Relaxed structures from a DFT study of SiHCl2 adsorbed on Si-terminated tetragonal MoSi2(112) precovered with 4.0 N(CH3)2 per nm²

They can include metastable forms and reference structures, such as a clean host or a free molecule. Learned potentials proposed many of the starting structures, and made any amorphous part.

A slab (C10Cl2H31Mo24N5Si61), relaxed in rev-vdW-DF2 with the first 48 atoms held:
133
Lattice="12.8556 0 0 -3.222 9.6417 0 0 0 25" pbc="T T F"
Si 3.178 3.18 6
Si 9.606 3.18 6
Si -0.039 6.394 6
Si 6.389 6.394 6
Si 3.172 9.608 6
Si 9.6 9.608 6
Si 5.609 2.397 6.673
Si 12.036 2.397 6.673
Si 2.392 5.611 6.673
Si 8.82 5.611 6.673
Si -0.825 8.825 6.673
Si 5.603 8.825 6.673
Mo 1.581 1.583 7.321
Mo 8.009 1.583 7.321
Mo 4.793 4.797 7.321
Mo 11.22 4.797 7.321
Mo 1.576 8.011 7.321
Mo 8.004 8.011 7.321
Si 3.982 0.769 7.968
Si 10.41 0.769 7.968
Si 0.765 3.983 7.968
Si 7.193 3.983 7.968
Si 3.977 7.197 7.968
Si 10.404 7.197 7.968
Si 3.196 3.199 8.641
Si 9.624 3.199 8.641
Si -0.02 6.413 8.641
Si 6.407 6.413 8.641
Si 3.191 9.627 8.641
Si 9.619 9.627 8.641
Mo 5.597 2.385 9.289
Mo 12.024 2.385 9.289
Mo 2.38 5.599 9.289
Mo 8.808 5.599 9.289
Mo -0.836 8.813 9.289
Mo 5.591 8.813 9.289
Si 1.57 1.571 9.937
Si 7.997 1.571 9.937
Si 4.781 4.785 9.937
Si 11.209 4.785 9.937
Si 1.564 7.999 9.937
Si 7.992 7.999 9.937
Si 4 0.787 10.609
Si 10.428 0.787 10.609
Si 0.784 4.001 10.609
Si 7.212 4.001 10.609
Si 3.995 7.215 10.609
Si 10.423 7.215 10.609
Mo 3.193 3.198 11.246
Mo 9.624 3.197 11.239
Mo 6.41 6.409 11.248
Mo -0.02 6.412 11.263
Mo 3.196 9.63 11.261
Mo 9.626 9.628 11.255
Si 5.611 2.409 11.875
Si 12.039 2.411 11.873
Si 2.401 5.614 11.867
Si 8.821 5.617 11.867
Si -0.818 8.828 11.869
Si 5.606 8.836 11.87
Si 1.592 1.577 12.729
Si 8.009 1.566 12.749
Si 4.78 4.771 12.778
Si 11.216 4.774 12.773
Si 1.589 8.008 12.752
Si 8.008 7.999 12.754
Mo 4.014 0.792 13.124
Mo 10.45 0.794 13.119
Mo 7.228 4.011 13.135
Mo 4.009 7.215 13.121
Mo 10.425 7.211 13.138
Mo 0.8 4.019 13.153
Si 3.167 3.123 13.843
Si 9.596 3.099 13.819
Si 6.395 6.335 13.823
Si 9.624 9.572 13.836
Si -0.047 6.375 13.85
Si 3.201 9.569 13.857
Si -0.716 8.801 14.433
Si -0.625 2.327 14.484
Si 5.756 2.341 14.497
Si 9.028 5.506 14.492
Si 2.531 5.622 14.472
Si 5.892 8.675 14.47
H 5.415 4.574 16.144
N 11.997 2.305 16.203
N 5.617 2.471 16.233
N 9.082 5.386 16.231
N 2.547 5.72 16.197
H 4.021 7.209 16.221
N 5.987 8.729 16.218
H -0.931 4.406 16.324
H 11.688 0.227 16.371
H 8.093 0.865 16.364
H 7.702 3.803 16.372
H -2.221 6.77 16.389
H 7.314 7.11 16.398
H 1.245 4.117 16.481
H 5.569 0.407 16.672
Si -1.123 9.202 16.72
C 5.175 3.731 16.811
C -1.118 3.52 16.944
C 3.356 6.679 16.917
C 8.398 0.007 16.983
C 11.639 1.14 16.979
H 4.084 3.723 16.972
C 8.247 4.505 17.019
C 9.919 6.247 17.038
C 6.685 7.754 17.028
Cl 2.2 1.611 17.078
C 1.684 4.94 17.055
C 5.539 1.379 17.186
H 10.681 3.535 17.262
H -2.458 8.858 17.265
H 10.61 1.242 17.363
H 2.726 7.42 17.443
H 4.267 9.159 17.375
H 0.874 5.559 17.482
H 7.516 5.08 17.616
H 9.328 7.001 17.589
H 5.989 7.11 17.602
H 8.855 3.918 17.735
H 3.973 6.165 17.681
H 12.316 1.032 17.846
H 4.608 1.426 17.768
H 5.664 3.902 17.785
H 10.485 5.664 17.785
H 7.341 8.262 17.762
H 8.955 0.396 17.855
H 6.381 1.426 17.903
H -0.495 3.574 17.856
H 2.258 4.509 17.898
Cl 0.195 8.26 18.056

A slab (C10Cl2H31Mo24N5Si61), relaxed in rev-vdW-DF2 with the first 48 atoms held:
133
Lattice="12.8556 0 0 -3.222 9.6417 0 0 0 25" pbc="T T F"
Si 3.178 3.18 6
Si 9.606 3.18 6
Si -0.039 6.394 6
Si 6.389 6.394 6
Si 3.172 9.608 6
Si 9.6 9.608 6
Si 5.609 2.397 6.673
Si 12.036 2.397 6.673
Si 2.392 5.611 6.673
Si 8.82 5.611 6.673
Si -0.825 8.825 6.673
Si 5.603 8.825 6.673
Mo 1.581 1.583 7.321
Mo 8.009 1.583 7.321
Mo 4.793 4.797 7.321
Mo 11.22 4.797 7.321
Mo 1.576 8.011 7.321
Mo 8.004 8.011 7.321
Si 3.982 0.769 7.968
Si 10.41 0.769 7.968
Si 0.765 3.983 7.968
Si 7.193 3.983 7.968
Si 3.977 7.197 7.968
Si 10.404 7.197 7.968
Si 3.196 3.199 8.641
Si 9.624 3.199 8.641
Si -0.02 6.413 8.641
Si 6.407 6.413 8.641
Si 3.191 9.627 8.641
Si 9.619 9.627 8.641
Mo 5.597 2.385 9.289
Mo 12.024 2.385 9.289
Mo 2.38 5.599 9.289
Mo 8.808 5.599 9.289
Mo -0.836 8.813 9.289
Mo 5.591 8.813 9.289
Si 1.57 1.571 9.937
Si 7.997 1.571 9.937
Si 4.781 4.785 9.937
Si 11.209 4.785 9.937
Si 1.564 7.999 9.937
Si 7.992 7.999 9.937
Si 4 0.787 10.609
Si 10.428 0.787 10.609
Si 0.784 4.001 10.609
Si 7.212 4.001 10.609
Si 3.995 7.215 10.609
Si 10.423 7.215 10.609
Mo 3.193 3.198 11.246
Mo 9.624 3.197 11.239
Mo 6.41 6.41 11.248
Mo -0.02 6.412 11.263
Mo 3.196 9.63 11.261
Mo 9.626 9.628 11.255
Si 5.611 2.409 11.875
Si 12.038 2.411 11.873
Si 2.4 5.614 11.867
Si 8.82 5.618 11.867
Si -0.819 8.829 11.869
Si 5.606 8.836 11.87
Si 1.591 1.578 12.73
Si 8.007 1.567 12.751
Si 4.78 4.773 12.777
Si 11.215 4.775 12.772
Si 1.589 8.009 12.752
Si 8.007 8 12.756
Mo 4.014 0.793 13.124
Mo 10.449 0.795 13.119
Mo 7.226 4.013 13.135
Mo 4.008 7.216 13.121
Mo 10.424 7.212 13.138
Mo 0.798 4.019 13.154
Si 3.165 3.126 13.843
Si 9.594 3.101 13.818
Si 6.394 6.338 13.823
Si -0.05 6.375 13.85
Si 9.623 9.573 13.836
Si 3.198 9.573 13.858
Si -0.713 8.799 14.433
Si -0.634 2.33 14.486
Si 5.74 2.357 14.498
Si 9.025 5.512 14.491
Si 2.524 5.628 14.47
Si 5.881 8.682 14.469
H 5.391 4.599 16.133
N 11.98 2.303 16.205
N 5.6 2.497 16.234
N 9.077 5.394 16.23
N 2.528 5.735 16.194
H 4.002 7.223 16.22
N 5.973 8.737 16.217
H -0.952 4.403 16.337
H 11.674 0.224 16.369
H 8.087 0.879 16.359
H 7.689 3.82 16.37
H -2.219 6.772 16.39
H 7.295 7.115 16.4
H 1.223 4.134 16.473
H 5.558 0.436 16.685
Si -1.122 9.214 16.718
C 5.156 3.759 16.805
C 3.328 6.703 16.913
C 8.384 0.018 16.979
C 11.628 1.134 16.979
C -1.128 3.513 16.955
H 4.066 3.749 16.972
C 8.237 4.517 17.018
C 1.655 4.961 17.046
C 9.914 6.256 17.038
C 6.664 7.759 17.029
Cl 2.198 1.627 17.055
C 5.532 1.411 17.194
H 10.677 3.524 17.289
H -2.462 8.878 17.253
H 10.602 1.236 17.371
H 2.691 7.45 17.419
H 4.247 9.175 17.364
H 0.84 5.583 17.458
H 7.511 5.096 17.616
H 9.324 7.016 17.582
H 5.965 7.114 17.598
H 8.843 3.925 17.732
H 3.932 6.198 17.692
H 12.311 1.025 17.842
H 4.607 1.461 17.784
H 5.649 3.938 17.777
H 10.473 5.673 17.791
H 7.317 8.264 17.767
H 8.938 0.402 17.855
H 6.38 1.462 17.903
H -0.491 3.565 17.858
H 2.218 4.537 17.9
Cl 0.182 8.289 18.079

A slab (C10Cl2H31Mo24N5Si61), relaxed in rev-vdW-DF2 with the first 48 atoms held:
133
Lattice="12.8556 0 0 -3.222 9.6417 0 0 0 25" pbc="T T F"
Si 3.178 3.18 6
Si 9.606 3.18 6
Si -0.039 6.394 6
Si 6.389 6.394 6
Si 3.172 9.608 6
Si 9.6 9.608 6
Si 5.609 2.397 6.673
Si 12.036 2.397 6.673
Si 2.392 5.611 6.673
Si 8.82 5.611 6.673
Si -0.825 8.825 6.673
Si 5.603 8.825 6.673
Mo 1.581 1.583 7.321
Mo 8.009 1.583 7.321
Mo 4.793 4.797 7.321
Mo 11.22 4.797 7.321
Mo 1.576 8.011 7.321
Mo 8.004 8.011 7.321
Si 3.982 0.769 7.968
Si 10.41 0.769 7.968
Si 0.765 3.983 7.968
Si 7.193 3.983 7.968
Si 3.977 7.197 7.968
Si 10.404 7.197 7.968
Si 3.196 3.199 8.641
Si 9.624 3.199 8.641
Si -0.02 6.413 8.641
Si 6.407 6.413 8.641
Si 3.191 9.627 8.641
Si 9.619 9.627 8.641
Mo 5.597 2.385 9.289
Mo 12.024 2.385 9.289
Mo 2.38 5.599 9.289
Mo 8.808 5.599 9.289
Mo -0.836 8.813 9.289
Mo 5.591 8.813 9.289
Si 1.57 1.571 9.937
Si 7.997 1.571 9.937
Si 4.781 4.785 9.937
Si 11.209 4.785 9.937
Si 1.564 7.999 9.937
Si 7.992 7.999 9.937
Si 4 0.787 10.609
Si 10.428 0.787 10.609
Si 0.784 4.001 10.609
Si 7.212 4.001 10.609
Si 3.995 7.215 10.609
Si 10.423 7.215 10.609
Mo -0.022 6.412 11.245
Mo 6.409 6.412 11.245
Mo 3.2 3.199 11.256
Mo 9.629 3.203 11.262
Mo 3.191 9.625 11.251
Mo 9.621 9.625 11.251
Si 5.612 2.4 11.871
Si 12.036 2.408 11.869
Si 2.393 5.628 11.873
Si 8.826 5.616 11.886
Si -0.82 8.83 11.865
Si 5.609 8.836 11.867
Si 4.804 4.79 12.739
Si 11.23 4.788 12.742
Si 8.001 8.003 12.737
Si 1.581 1.573 12.754
Si 8.005 1.575 12.776
Si 1.57 7.984 12.777
Mo 4.002 0.784 13.13
Mo 10.434 0.789 13.13
Mo 0.804 4.011 13.118
Mo 7.212 4.007 13.12
Mo -2.415 7.229 13.149
Mo 4.023 7.232 13.139
Si 3.208 3.139 13.839
Si -0.042 6.327 13.838
Si 6.4 6.354 13.826
Si 3.163 9.577 13.826
Si 9.589 9.558 13.836
Si 9.604 3.155 13.859
Si -0.55 2.271 14.451
Si 5.785 2.329 14.499
Si 2.63 5.529 14.466
Si 8.873 5.616 14.489
Si -0.679 8.795 14.474
Si 5.75 8.81 14.494
H 10.32 0.869 16.208
N 5.808 2.345 16.248
N -0.501 2.433 16.185
H 11.409 4.323 16.209
N 2.458 5.598 16.202
H 2.43 7.71 16.185
N -0.705 8.784 16.207
N 5.799 8.861 16.226
H 3.909 0.7 16.343
H 7.047 0.657 16.398
H 4.627 4.088 16.424
H -2.133 7.255 16.358
H 0.673 0.726 16.512
H 2.096 3.535 16.472
H 4.627 7.145 16.547
H 6.489 5.554 16.618
Si 7.977 5.571 16.71
C 11.523 3.425 16.84
C 2.072 6.869 16.795
C 9.741 0.272 16.926
H 0.972 6.938 16.859
C 3.329 0.038 17.001
C 6.448 1.316 17.041
C 5.004 3.258 17.038
C 1.949 4.491 16.991
C -1.498 7.875 17.005
C 0.115 1.48 17.084
H 10.519 3.029 17.057
C 5.066 7.977 17.113
H 0.87 4.615 17.184
H 9.051 0.947 17.462
H 4.135 2.734 17.485
H 5.714 0.699 17.591
H -0.863 7.207 17.621
H 4.256 8.518 17.636
H 0.802 9.11 17.646
H 2.704 0.659 17.67
H 12.228 0.96 17.716
H -2.15 8.433 17.697
H 7.206 9.475 17.664
H 7.118 1.77 17.788
H 0.824 1.993 17.763
H -0.885 3.737 17.8
H 2.483 6.964 17.816
H 5.597 3.684 17.866
H 5.737 7.563 17.884
Cl 8.42 3.971 17.993
H 2.467 4.449 17.968
Cl 8.377 7.19 17.981

A slab (C10Cl2H31Mo24N5Si61), relaxed in rev-vdW-DF2 with the first 48 atoms held:
133
Lattice="12.8556 0 0 -3.222 9.6417 0 0 0 25" pbc="T T F"
Si 3.178 3.18 6
Si 9.606 3.18 6
Si -0.039 6.394 6
Si 6.389 6.394 6
Si 3.172 9.608 6
Si 9.6 9.608 6
Si 5.609 2.397 6.673
Si 12.036 2.397 6.673
Si 2.392 5.611 6.673
Si 8.82 5.611 6.673
Si -0.825 8.825 6.673
Si 5.603 8.825 6.673
Mo 1.581 1.583 7.321
Mo 8.009 1.583 7.321
Mo 4.793 4.797 7.321
Mo 11.22 4.797 7.321
Mo 1.576 8.011 7.321
Mo 8.004 8.011 7.321
Si 3.982 0.769 7.968
Si 10.41 0.769 7.968
Si 0.765 3.983 7.968
Si 7.193 3.983 7.968
Si 3.977 7.197 7.968
Si 10.404 7.197 7.968
Si 3.196 3.199 8.641
Si 9.624 3.199 8.641
Si -0.02 6.413 8.641
Si 6.407 6.413 8.641
Si 3.191 9.627 8.641
Si 9.619 9.627 8.641
Mo 5.597 2.385 9.289
Mo 12.024 2.385 9.289
Mo 2.38 5.599 9.289
Mo 8.808 5.599 9.289
Mo -0.836 8.813 9.289
Mo 5.591 8.813 9.289
Si 1.57 1.571 9.937
Si 7.997 1.571 9.937
Si 4.781 4.785 9.937
Si 11.209 4.785 9.937
Si 1.564 7.999 9.937
Si 7.992 7.999 9.937
Si 4 0.787 10.609
Si 10.428 0.787 10.609
Si 0.784 4.001 10.609
Si 7.212 4.001 10.609
Si 3.995 7.215 10.609
Si 10.423 7.215 10.609
Mo 9.622 3.196 11.238
Mo 6.409 6.412 11.24
Mo 3.195 3.2 11.264
Mo -0.022 6.415 11.264
Mo 3.195 9.631 11.251
Mo 9.617 9.631 11.251
Si 5.616 2.39 11.881
Si 12.051 2.398 11.871
Si 2.391 5.616 11.864
Si 8.824 5.619 11.857
Si -0.824 8.84 11.876
Si 5.618 8.829 11.869
Si 7.999 1.581 12.737
Si 4.785 4.804 12.729
Si 1.577 1.577 12.798
Si 11.204 4.789 12.761
Si 1.57 8.004 12.776
Si 7.986 8.006 12.758
Mo 4.01 0.79 13.141
Mo 10.441 0.807 13.143
Mo 7.225 4.02 13.134
Mo 4.004 7.216 13.102
Mo 10.414 7.22 13.125
Mo 0.791 4.019 13.153
Si 3.175 3.194 13.848
Si 9.556 3.154 13.804
Si -0.069 6.4 13.849
Si 6.358 6.37 13.834
Si 3.162 9.583 13.833
Si 9.575 9.584 13.837
Si -0.859 2.577 14.491
Si 5.576 2.581 14.489
Si 2.434 5.686 14.475
Si 8.884 5.657 14.462
Si 5.671 8.793 14.455
Si -0.799 8.867 14.512
H 7.722 1.894 16.141
H 2.152 8.024 16.102
H 1.282 1.173 16.178
N 5.644 2.294 16.216
N 11.816 2.619 16.221
N 8.976 5.554 16.183
N 2.464 5.934 16.206
H 10.289 1.191 16.279
H 10.239 7.215 16.326
N -0.896 8.978 16.265
H 7.556 4.035 16.434
H 3.557 2.229 16.48
H 0.21 4.286 16.455
Si 6.352 8.17 16.648
H 0.046 7.149 16.747
C 2.708 7.285 16.699
H 3.772 7.566 16.672
H 7.84 8.259 16.709
H 6.723 0.573 16.8
C 6.842 1.675 16.76
H 2.404 3.918 16.768
C 1.542 0.381 16.896
C 8.451 4.428 16.929
C 9.876 6.386 16.948
H 4.42 0.776 17.04
C 10.997 1.686 16.962
C 4.475 1.88 16.969
H 9.2 3.62 17.009
C -0.298 3.53 17.069
Cl 5.894 6.183 17.128
C 2.65 4.894 17.202
C -0.346 8.053 17.235
H 10.748 5.808 17.306
H -2.623 9.609 17.309
H 11.599 0.906 17.462
H 3.689 4.853 17.57
H 2.096 0.841 17.736
H 10.418 2.203 17.747
H 0.456 2.999 17.682
H 2.375 7.359 17.747
H 7.037 2.023 17.791
H -0.983 4.044 17.769
H 9.36 6.803 17.835
H 0.474 8.522 17.812
H 8.168 4.74 17.948
H 4.508 2.296 17.994
H -1.117 7.751 17.966
H 1.987 5.066 18.071
Cl 5.697 9.204 18.361

A slab (C10H30Mo24N5Si60), relaxed in rev-vdW-DF2 with the first 48 atoms held:
129
Lattice="12.8556 0 0 -3.222 9.6417 0 0 0 25" pbc="T T F"
Si 3.178 3.18 6
Si 9.606 3.18 6
Si -0.039 6.394 6
Si 6.389 6.394 6
Si 3.172 9.608 6
Si 9.6 9.608 6
Si 5.609 2.397 6.673
Si 12.036 2.397 6.673
Si 2.392 5.611 6.673
Si 8.82 5.611 6.673
Si -0.825 8.825 6.673
Si 5.603 8.825 6.673
Mo 1.581 1.583 7.321
Mo 8.009 1.583 7.321
Mo 4.793 4.797 7.321
Mo 11.22 4.797 7.321
Mo 1.576 8.011 7.321
Mo 8.004 8.011 7.321
Si 3.982 0.769 7.968
Si 10.41 0.769 7.968
Si 0.765 3.983 7.968
Si 7.193 3.983 7.968
Si 3.977 7.197 7.968
Si 10.404 7.197 7.968
Si 3.196 3.199 8.641
Si 9.624 3.199 8.641
Si -0.02 6.413 8.641
Si 6.407 6.413 8.641
Si 3.191 9.627 8.641
Si 9.619 9.627 8.641
Mo 5.597 2.385 9.289
Mo 12.024 2.385 9.289
Mo 2.38 5.599 9.289
Mo 8.808 5.599 9.289
Mo -0.836 8.813 9.289
Mo 5.591 8.813 9.289
Si 1.57 1.571 9.937
Si 7.997 1.571 9.937
Si 4.781 4.785 9.937
Si 11.209 4.785 9.937
Si 1.564 7.999 9.937
Si 7.992 7.999 9.937
Si 4 0.787 10.609
Si 10.428 0.787 10.609
Si 0.784 4.001 10.609
Si 7.212 4.001 10.609
Si 3.995 7.215 10.609
Si 10.423 7.215 10.609
Mo 9.623 9.624 11.242
Mo 3.199 3.194 11.253
Mo 9.624 3.198 11.255
Mo -0.023 6.41 11.25
Mo 6.411 6.408 11.253
Mo 3.186 9.632 11.257
Si -0.817 8.834 11.844
Si 5.608 2.409 11.88
Si 12.032 2.409 11.875
Si 2.397 5.622 11.869
Si 8.827 5.611 11.867
Si 5.608 8.833 11.872
Si 1.582 1.584 12.725
Si 8.023 1.576 12.746
Si 1.588 7.991 12.746
Si 8.001 7.99 12.741
Si 4.798 4.78 12.77
Si 11.215 4.778 12.772
Mo 10.441 0.782 13.121
Mo 0.801 4.011 13.129
Mo 4.008 7.221 13.127
Mo 10.439 7.226 13.146
Mo 4.009 0.802 13.157
Mo 7.233 4.012 13.153
Si 3.183 3.15 13.844
Si -0.022 6.321 13.845
Si 6.397 6.351 13.834
Si 3.215 9.569 13.831
Si 9.592 9.564 13.808
Si 9.633 3.109 13.853
Si -0.669 8.749 14.287
Si -0.52 2.245 14.482
Si 5.854 2.291 14.505
Si 2.586 5.565 14.475
Si 8.976 5.567 14.489
Si 5.868 8.704 14.494
H 8.785 1.207 16.228
N -0.484 2.201 16.236
N 5.609 2.295 16.243
N 9.047 5.593 16.23
N 2.423 5.708 16.204
N 5.835 8.759 16.239
H 5.513 4.402 16.283
H 10.326 7.26 16.284
H 3.304 7.62 16.265
H 11.417 4.071 16.381
H 5.45 0.206 16.481
H 0.649 0.446 16.531
H 1.401 3.875 16.468
H 7.86 3.871 16.49
H 6.019 6.687 16.557
C 8.826 0.369 16.94
H 3.983 1.107 16.949
C 5.094 1.134 16.948
C 5.172 3.535 16.868
H 4.067 3.587 16.925
C 2.615 6.994 16.851
H 11.782 0.269 16.972
C -0.215 0.972 16.967
C 11.542 3.145 16.964
C 1.561 4.836 16.978
C 9.813 6.576 16.974
H 1.651 7.538 16.954
C 8.337 4.662 17.086
H 0.567 5.304 17.139
C 6.016 7.628 17.126
H 10.532 2.738 17.167
H 7.867 0.341 17.494
H 10.573 6.085 17.614
H 9.158 7.176 17.637
H 9.63 0.574 17.672
H 7.556 5.177 17.677
H 6.976 7.7 17.674
H 9.031 4.188 17.806
H -0.85 3.404 17.935
H 5.573 3.618 17.895
H 3.03 6.855 17.866
H 5.207 7.574 17.878
H 5.437 1.148 18
H 0.038 1.214 18.015
H 2.005 4.641 17.973
